Relaxed crystal structures

Sb2Te3 (C2/m), relaxed in optB86b-vdW:
{"group": "C2/m", "cell": {"a": 15.438, "b": 4.272, "c": 9.846, "beta": 94.86}, "sites": [["Sb", "4i", 0.0206, 0, 0.2867], ["Sb", "4i", 0.2319, 0, 0.6923], ["Te", "4i", 0.1718, 0, 0.132], ["Te", "4i", 0.3646, 0, 0.5034], ["Te", "4i", 0.4267, 0, 0.132]]}

Ge2Te3 (P-31m), relaxed in optB86b-vdW:
{"group": "P-31m", "cell": {"a": 6.973, "c": 6.972}, "sites": [["Ge", "2c", "1/3", "2/3", 0], ["Ge", "2e", 0, 0, 0.175], ["Te", "6k", 0.3598, 0, 0.2773]]}

CdAs2 (I4122), relaxed in optB86b-vdW:
{"group": "I4_122", "cell": {"a": 8.004, "c": 4.724}, "sites": [["Cd", "4a", 0, 0, 0], ["As", "8f", 0.441, 0.25, 0.125]]}

SnTe5 (P2/m), relaxed in optB86b-vdW:
{"group": "P2/m", "cell": {"a": 5.571, "b": 4.323, "c": 8.053, "beta": 93.65}, "sites": [["Sn", "1a", 0, 0, 0], ["Te", "1f", 0, 0.5, 0.5], ["Te", "2m", 0.3005, 0, 0.3358], ["Te", "2n", 0.3361, 0.5, 0.8554]]}

Ge2Te3 (R-3m), relaxed in optB86b-vdW:
{"group": "R-3m", "cell": {"a": 4.12, "c": 27.67}, "sites": [["Ge", "6c", 0, 0, 0.3989], ["Te", "3a", 0, 0, 0], ["Te", "6c", 0, 0, 0.2107]]}
